Relaxed structures: Ba4NiSbO8

In Ba4NiSbO8, every Sb atom was replaced by As, Nb, Ta or Bi. Each began in the structure of Ba4NiSbO8, and the atoms and the lattice relaxed within its symmetry.

Ba4NiSbO8 (Cmmm), spin-polarized, relaxed in PBEsol (VASP):
{"group": "Cmmm", "cell": {"a": 5.732, "b": 12.963, "c": 5.715}, "sites": [["Ba", "4i", 0, 0.3537, 0], ["Ba", "4j", 0, 0.1421, 0.5], ["Ni", "2a", 0, 0, 0], ["O", "4i", 0, 0.1489, 0], ["O", "4j", 0, 0.3452, 0.5], ["O", "8o", 0.2474, 0.5, 0.2513], ["Sb", "2c", 0, 0.5, 0.5]]}

Ba4NiAsO8 (Cmmm), spin-polarized, relaxed in PBEsol (VASP):
{"group": "Cmmm", "cell": {"a": 5.621, "b": 12.835, "c": 5.62}, "sites": [["As", "2c", 0, 0.5, 0.5], ["Ba", "4i", 0, 0.3559, 0], ["Ba", "4j", 0, 0.1424, 0.5], ["Ni", "2a", 0, 0, 0], ["O", "4i", 0, 0.1484, 0], ["O", "4j", 0, 0.3549, 0.5], ["O", "8o", 0.2393, 0.5, 0.2616]]}

Ba4NiNbO8 (Cmmm), spin-polarized, relaxed in PBEsol (VASP):
{"group": "Cmmm", "cell": {"a": 5.682, "b": 13.068, "c": 5.657}, "sites": [["Ba", "4i", 0, 0.3535, 0], ["Ba", "4j", 0, 0.1425, 0.5], ["Nb", "2c", 0, 0.5, 0.5], ["Ni", "2a", 0, 0, 0], ["O", "4i", 0, 0.1487, 0], ["O", "4j", 0, 0.3459, 0.5], ["O", "8o", 0.2459, 0.5, 0.2522]]}

Ba4NiTaO8 (Cmmm), spin-polarized, relaxed in PBEsol (VASP):
{"group": "Cmmm", "cell": {"a": 5.692, "b": 13.066, "c": 5.667}, "sites": [["Ba", "4i", 0, 0.3532, 0], ["Ba", "4j", 0, 0.1427, 0.5], ["Ni", "2a", 0, 0, 0], ["O", "4i", 0, 0.1487, 0], ["O", "4j", 0, 0.3458, 0.5], ["O", "8o", 0.2459, 0.5, 0.2522], ["Ta", "2c", 0, 0.5, 0.5]]}

Ba4NiBiO8 (Cmmm), relaxed in PBEsol (VASP):
{"group": "Cmmm", "cell": {"a": 5.785, "b": 13.14, "c": 5.765}, "sites": [["Ba", "4i", 0, 0.3521, 0], ["Ba", "4j", 0, 0.1414, 0.5], ["Bi", "2c", 0, 0.5, 0.5], ["Ni", "2a", 0, 0, 0], ["O", "4i", 0, 0.1492, 0], ["O", "4j", 0, 0.3361, 0.5], ["O", "8o", 0.2396, 0, 0.236]]}

Ba4NiAsO8 (Cmmm), held on the lattice of Ba4NiSbO8, spin-polarized, relaxed in r2SCAN (VASP):
{"group": "Cmmm", "cell": {"a": 5.767, "b": 13.097, "c": 5.755}, "sites": [["As", "2c", 0, 0.5, 0.5], ["Ba", "4i", 0, 0.3581, 0], ["Ba", "4j", 0, 0.1404, 0.5], ["Ni", "2a", 0, 0, 0], ["O", "4i", 0, 0.1462, 0], ["O", "4j", 0, 0.3585, 0.5], ["O", "8o", 0.2352, 0.5, 0.2656]]}

Ba4NiAsO8 (Cmmm), held on the lattice of Ba4NiSbO8, spin-polarized, relaxed in PBEsol (VASP):
{"group": "Cmmm", "cell": {"a": 5.731, "b": 12.966, "c": 5.714}, "sites": [["As", "2c", 0, 0.5, 0.5], ["Ba", "4i", 0, 0.3577, 0], ["Ba", "4j", 0, 0.1404, 0.5], ["Ni", "2a", 0, 0, 0], ["O", "4i", 0, 0.1468, 0], ["O", "4j", 0, 0.356, 0.5], ["O", "8o", 0.2375, 0.5, 0.2631]]}
